Relaxed surfaces of WNiB2 (P21/m)

Miller indices refer to the conventional cell with roughly a = 5.7 Å, b = 3.1 Å, c = 4.2 Å, beta = 91.0°. A slab's termination, or an adsorbate's site, needn't be the most stable one. Unless it was free, the lattice is the bulk crystal's, which may come from another functional.

A (210) slab (24 B, 12 Ni and 12 W atoms), relaxed in r2SCAN:
48
Lattice="4.3548 0 0 -0.1786 8.3225 0 0 0 25.9347" pbc="T T F"
B 3.806 1.664 7.437
B 2.521 5.934 7.53
W 3.679 3.831 7.678
Ni 2.487 8.041 7.832
B 1.582 4.499 7.897
B 0.383 0.313 8.045
Ni 1.511 2.152 8.025
W 0.34 6.407 8.031
B 2.385 3.624 9.411
B 3.752 7.816 9.468
W 3.663 1.696 9.635
Ni 2.447 5.765 9.687
W 0.334 4.216 10.03
Ni 1.51 0.123 10.158
B 1.576 2.293 10.236
B 0.185 6.464 10.213
B 3.659 5.614 11.507
B 2.44 1.51 11.58
Ni 2.475 3.727 11.687
W 3.475 7.855 11.701
Ni 1.342 6.195 12.117
W 0.34 2.077 12.178
B 1.58 0.145 12.321
B 0.163 4.305 12.319
B 3.656 3.489 13.615
B 2.239 7.65 13.614
Ni 2.477 1.6 13.818
W 3.479 5.718 13.757
Ni 1.344 4.067 14.247
W 0.166 8.262 14.234
B 0.16 2.181 14.428
B 1.379 6.284 14.355
B 3.634 1.331 15.722
B 2.243 5.501 15.699
Ni 2.309 7.671 15.777
W 3.485 3.578 15.905
Ni 1.372 2.029 16.248
W 0.156 6.098 16.3
B 1.433 4.17 16.524
B -0.112 8.301 16.466
W 3.479 1.388 17.904
Ni 2.308 5.642 17.91
B 3.436 7.481 17.89
B 2.237 3.296 18.038
Ni 1.153 8.075 18.102
W 0.139 3.964 18.256
B 1.298 1.86 18.404
B 0.013 6.131 18.498

A (110) slab (16 B, 8 Ni and 8 W atoms), relaxed in r2SCAN:
32
Lattice="4.3548 0 0 -0.1786 6.5166 0 0 0 24.9678" pbc="T T F"
Ni 2.602 0.695 7.805
B 0.404 1.446 7.865
B 2.504 5.182 8.001
W 0.31 5.796 8.347
W 3.688 3.256 8.717
B 1.601 4.006 8.893
B 3.846 1.06 9.315
Ni 1.482 1.935 9.662
Ni 2.43 5.769 10.137
B 0.357 0.014 10.417
B 2.434 3.637 10.554
W 0.34 4.355 10.926
W 3.645 1.815 11.359
B 1.578 2.575 11.721
B 3.667 6.153 11.9
Ni 1.503 0.412 12.344
Ni 2.495 4.397 12.624
B 0.152 5.172 13.068
B 2.419 2.234 13.247
W 0.353 2.994 13.609
W 3.658 0.454 14.042
B 1.564 1.172 14.414
B 3.641 4.795 14.55
Ni 1.389 5.556 14.831
Ni 2.516 2.873 15.306
B 0.151 3.748 15.653
B 2.397 0.803 16.075
W 0.31 1.553 16.251
W 3.509 5.529 16.621
B 1.315 6.144 16.967
B 3.594 3.363 17.102
Ni 1.396 4.114 17.163
